Relaxed surfaces of BiNbCe2Ba4O12 (R-3)

Miller indices refer to the conventional cell with roughly a = 6.2 Å, c = 30.0 Å. A slab's termination, or an adsorbate's site, needn't be the most stable one. Unless it was free, the lattice is the bulk crystal's, which may come from another functional.

A (0001) slab (16 Ba, 4 Bi, 8 Ce, 4 Nb and 48 O atoms), relaxed in r2SCAN:
80
Lattice="6.1785 0 0 0 10.7015 0 0 0 35.788" pbc="T T F"
Bi 0.099 10.671 8.046
O 1.861 10.466 9.085
O 5.73 1.576 9.191
O 5.242 9.364 9.237
Ba 3.111 2.163 9.419
Ba 0.087 6.832 9.374
O 2.694 7.323 9.396
O 1.623 4.272 9.484
O 4.776 4.659 9.52
Ce 3.17 8.988 10.331
Ce 0.001 3.521 10.463
Ba 3.116 5.455 11.42
O 3.441 0.045 11.707
O 1.56 2.206 11.705
O 4.69 7.742 11.693
Ba 0.025 10.642 11.723
O 4.342 2.781 11.776
O 0.314 5.509 11.837
O 1.331 8.23 11.781
Nb 3.076 1.771 12.942
Nb 0.031 7.158 12.891
O 1.844 0.597 13.984
O 4.656 1.195 14.029
O 2.718 3.336 14.029
O 4.903 6.117 14.033
O 5.842 8.815 14.019
O 1.545 6.664 14.105
Ba 3.116 8.906 14.087
Ba 6.149 3.592 14.182
Ce 3.094 5.372 15.296
Ce 0.009 10.69 15.349
O 4.456 4.095 16.376
O 0.446 1.783 16.471
O 1.395 4.799 16.494
Ba 3.107 1.804 16.626
O 3.51 7.033 16.598
Ba 0.01 7.106 16.586
O 1.309 9.467 16.566
O 4.497 10.212 16.6
Bi 0.006 3.57 17.878
Bi 3.084 8.915 17.91
O 4.77 2.273 19.188
O 1.781 3.018 19.222
Ba 3.079 5.38 19.202
O 5.758 5.452 19.19
Ba 6.16 10.681 19.162
O 2.644 0.001 19.317
O 1.694 7.686 19.294
O 4.812 8.39 19.412
Ce 3.08 1.795 20.439
Ce 6.174 7.113 20.492
Ba 3.119 8.894 21.606
Ba 6.152 3.579 21.701
O 1.544 5.821 21.683
O 4.612 0.589 21.759
O 1.245 1.187 21.803
O 3.425 3.671 21.769
O 4.365 6.369 21.754
O 0.371 9.149 21.759
Nb 0.013 0.012 22.846
Nb 3.058 5.327 22.897
O 1.758 4.255 24.007
O 2.776 6.976 23.951
O 4.926 9.704 24.012
O 5.827 1.738 24.081
Ba 3.064 1.843 24.065
O 4.578 4.743 24.095
O 1.529 10.28 24.083
Ba 6.152 7.03 24.368
Ce 3.088 8.964 25.325
Ce 6.098 3.497 25.457
O 4.492 7.827 26.268
O 1.467 8.213 26.304
O 0.395 5.163 26.391
Ba 3.002 5.653 26.414
Ba 6.157 10.322 26.369
O 3.538 0.208 26.597
O 4.025 3.122 26.551
O 1.228 2.019 26.703
Bi 2.99 1.814 27.742

A (0001) slab (8 Ba, 2 Bi, 4 Ce, 2 Nb and 24 O atoms), relaxed in r2SCAN with the first 20 atoms held:
40
Lattice="6.1785 0 0 -3.0893 5.3508 0 0 0 34.4843" pbc="T T F"
O -0.345 1.626 12.727
O 1.854 4.239 12.727
O -1.509 4.837 12.727
Ba 3.089 1.784 12.881
Ce 0 3.567 14.013
O 1.31 2.333 15.205
O -1.724 3.05 15.205
O 0.414 5.319 15.205
Ba 0 0 15.287
Bi 3.089 1.784 16.59
Ba 0 3.567 17.894
O 1.724 0.517 17.975
O 4.869 1.234 17.975
O 2.676 3.599 17.975
Ce 0 0 19.167
Ba 3.089 1.784 20.299
O 0.345 1.942 20.454
O -1.58 4.081 20.454
O 1.235 4.679 20.454
Nb 0 3.567 21.587
Ba 0 0 8.004
O -1.285 2.278 8.152
O 1.759 3.099 8.152
O -0.474 5.325 8.152
Ce 3.089 1.784 9.004
Ba 0 3.567 10.166
O 4.611 0.528 10.465
O 1.241 1.094 10.465
O 3.416 3.729 10.465
Nb 0 0 11.526
Ba 0 0 22.774
O -1.253 2.494 22.804
O 1.555 3.019 22.804
O -0.303 5.188 22.804
Ce 3.089 1.784 24.087
Ba 0 3.567 25.019
O 4.571 0.493 25.249
O 1.231 1.146 25.249
O 3.466 3.712 25.249
Bi 0 0 26.513

A (10-17) slab (16 Ba, 4 Bi, 8 Ce, 4 Nb and 48 O atoms), relaxed in r2SCAN with the first 30 atoms held:
80
Lattice="6.1785 0 0 -3.0893 15.9924 0 0 0 28.9051" pbc="T T F"
O 1.509 15.896 11.998
Ce 0 14.101 12.209
O -1.31 12.393 12.368
Ba 0 4.603 12.658
O 1.724 12.952 12.816
O 2.744 4.63 12.877
Bi 3.089 11.098 13.106
O 0.345 1.574 13.335
O -1.724 9.244 13.396
Ba 3.089 1.601 13.554
O 1.31 9.804 13.844
Ce 0 8.095 14.003
O 4.67 6.301 14.214
O -0.414 14.724 14.234
Ba 3.089 14.698 14.317
O 1.854 6.767 14.588
Nb 3.089 5.191 14.778
O 4.325 3.615 14.968
Ba 0 11.676 15.238
O 1.509 4.081 15.342
O 3.503 11.65 15.322
Ce 0 2.286 15.553
O 4.869 0.578 15.712
Ba 3.089 8.781 16.002
O 1.724 1.137 16.16
O -0.345 8.807 16.221
Bi 0 15.276 16.45
O 3.434 5.752 16.679
O 1.366 13.422 16.74
Ba 0 5.778 16.898
O -0.294 14.254 7.39
O 1.661 11.83 7.991
Nb 0.098 12.779 8.334
O 3.494 2.977 8.764
O -1.376 11.694 8.799
Ba -0.111 3.181 8.865
Ce 3.031 9.973 8.927
Ba 3.15 0.451 9.312
O 1.53 8.661 9.428
O 5.829 0.654 9.556
Bi -0.063 6.956 9.732
O 4.493 8.715 9.839
O 0.499 13.642 9.964
O 1.28 5.17 10.148
Ba 3.14 13.484 10.232
O 4.553 5.552 10.517
Ce 3.056 3.943 10.592
O 2.596 10.937 10.694
O 1.564 2.195 10.897
Ba -0.014 10.311 11.131
O 4.93 2.625 11.296
Nb -0.018 1.016 11.437
O -1.805 15.449 11.567
O 0.273 7.473 11.781
Ba 3.097 7.391 11.853
O -1.807 14.085 17.08
Ce 3.102 12.314 17.404
O 1.627 10.409 17.552
O -0.28 2.963 17.695
Ba 3.082 2.973 17.739
O -1.171 10.957 17.894
Nb 0.014 9.41 18.124
O 1.252 7.753 18.27
Ba 6.135 0.018 18.392
O 4.579 8.22 18.6
O 0.476 15.522 18.745
O 1.638 4.83 18.991
Ce 3.107 6.435 18.974
O 4.896 5.251 19.354
O 2.693 12.542 19.443
Ba 0.067 12.963 19.419
O 1.523 1.69 19.635
Bi 0.041 3.409 19.807
O 4.62 1.853 20.013
O 0.303 9.725 20.008
Ba 2.994 9.91 20.011
Ce 3.074 0.52 20.61
Ba 0.103 7.181 20.661
O 2.679 7.393 20.81
O -0.554 14.74 21.232

A (10-14) slab (12 Ba, 3 Bi, 6 Ce, 3 Nb and 36 O atoms), relaxed in r2SCAN with the first 28 atoms held:
60
Lattice="6.1785 0 0 0 12.2792 0 0 0 28.9099" pbc="T T F"
O 3.434 9.114 12.082
Ba 3.089 6.086 12.246
O 5.765 6.134 12.172
Ba 0 2.928 12.309
Ba 0 9.08 12.3
Ba 3.089 12.213 12.255
O 3.503 2.88 12.383
O 5.834 12.179 12.473
O 1.779 7.508 14.097
O 1.58 1.143 14.215
O 1.366 4.198 14.229
O 1.235 10.633 14.209
Ce 3.089 9.195 14.409
Ce 3.089 2.928 14.501
Bi 0 6.061 14.455
Nb 0 12.201 14.455
O 4.943 1.49 14.701
O 4.813 7.924 14.681
O 4.598 10.98 14.695
O 4.399 4.615 14.813
O 0.345 12.223 16.437
O 2.676 9.243 16.527
Ba 0 3.043 16.61
Ba 0 9.195 16.601
O 0.414 5.989 16.737
Ba 3.089 6.037 16.664
Ba 3.089 12.189 16.655
O 2.744 3.009 16.828
O 0.382 11.737 8.096
O 2.815 9.366 8.241
Ba 0.158 9.25 8.328
Ba 3.003 11.912 8.327
O 4.582 7.683 9.883
O 4.614 10.455 10.006
O 4.39 1.147 10.07
Nb 3.152 8.993 10.092
Bi 3.096 2.968 10.176
O 4.813 4.414 10.209
Ce 0.011 5.935 10.155
Ce 6.174 12.182 10.17
O 1.596 7.742 10.286
O 1.696 10.569 10.423
O 1.522 1.403 10.572
O 1.576 4.611 10.712
O 4.602 7.512 18.198
O 4.656 10.72 18.338
O 4.482 1.554 18.487
O 4.582 4.381 18.624
O 1.365 7.709 18.701
Bi 3.083 9.155 18.734
Ce 0.005 12.221 18.74
Nb 3.026 3.13 18.817
Ce 6.167 6.188 18.755
O 1.788 10.975 18.84
O 1.565 1.668 18.904
O 1.596 4.44 19.027
Ba 3.176 0.21 20.583
Ba 6.021 2.873 20.582
O 3.364 2.757 20.669
O 5.797 0.386 20.814

A (01-18) slab (16 Ba, 4 Bi, 8 Ce, 4 Nb and 48 O atoms), relaxed in r2SCAN with the first 32 atoms held:
80
Lattice="6.1785 0 0 0 17.4206 0 0 0 28.016" pbc="T T F"
Ba 3.089 6.29 12.441
Ce 0 12.8 12.409
O 0.414 14.918 12.38
Ba 3.089 14.991 12.429
Ba 3.089 1.989 12.518
Ce 0 4.18 12.538
O 0.345 6.508 12.477
Nb 0 8.49 12.473
O 5.834 10.472 12.469
Ba 3.089 10.69 12.505
Bi 0 17.2 12.473
O 5.765 2.061 12.566
O 1.58 8.719 13.697
O 4.455 13.06 13.682
O 1.779 0.124 13.923
O 4.325 4.367 13.977
O 4.943 8.23 14.039
O 1.31 12.473 14.093
O 1.509 3.878 14.319
O 4.813 16.958 14.334
O 3.503 10.536 15.45
Ba 0 1.908 15.511
O 3.434 2.125 15.547
Nb 3.089 4.107 15.543
O 2.744 6.089 15.539
Ce 3.089 8.417 15.478
Ba 0 10.609 15.498
Bi 3.089 12.818 15.543
Ba 0 6.307 15.575
Ba 0 15.026 15.587
O 2.676 15.099 15.636
Ce 3.089 17.218 15.607
O 4.955 8.463 8.446
O 4.947 17.175 8.376
O 0.883 4.042 8.497
O 1.451 12.724 8.496
Bi 2.805 4.107 9.272
Ce 3.175 17.181 9.346
Ba 6.092 10.659 9.427
O 3.363 10.868 9.448
O 3.236 14.699 9.401
Ba 6.098 15.036 9.363
Ba 6.004 1.995 9.521
Ba 6.153 6.266 9.517
Ce 3.222 8.518 9.457
O 3.15 1.934 9.634
O 2.687 6.516 9.584
Nb 2.921 12.805 9.589
O 1.239 17.132 10.335
O 4.926 12.847 10.46
O 1.207 8.764 10.868
O 4.863 4.456 10.963
O 1.841 4.082 11.209
O 2.044 12.724 11.225
O 4.523 8.324 11.286
O 4.213 17.004 11.261
O 4.744 4.273 16.729
O 1.248 8.516 16.807
O 5.055 13.014 16.755
O 1.045 17.294 16.791
O 1.882 3.833 17.148
O 4.405 8.141 17.053
O 4.342 17.17 17.556
O 1.85 12.886 17.681
O 0.402 6.081 18.432
O 6.118 10.663 18.382
Nb 0.168 17.213 18.427
Ba 3.115 6.331 18.499
Ba 3.264 10.602 18.495
O 5.905 1.729 18.568
Ba 3.176 1.938 18.589
Ce 6.045 4.079 18.559
O 6.032 15.319 18.615
Bi 0.284 8.491 18.744
Ce 6.093 12.837 18.67
Ba 3.17 14.982 18.653
O 2.206 8.556 19.519
O 1.638 17.294 19.52
O 4.313 4.134 19.57
O 4.321 12.843 19.64
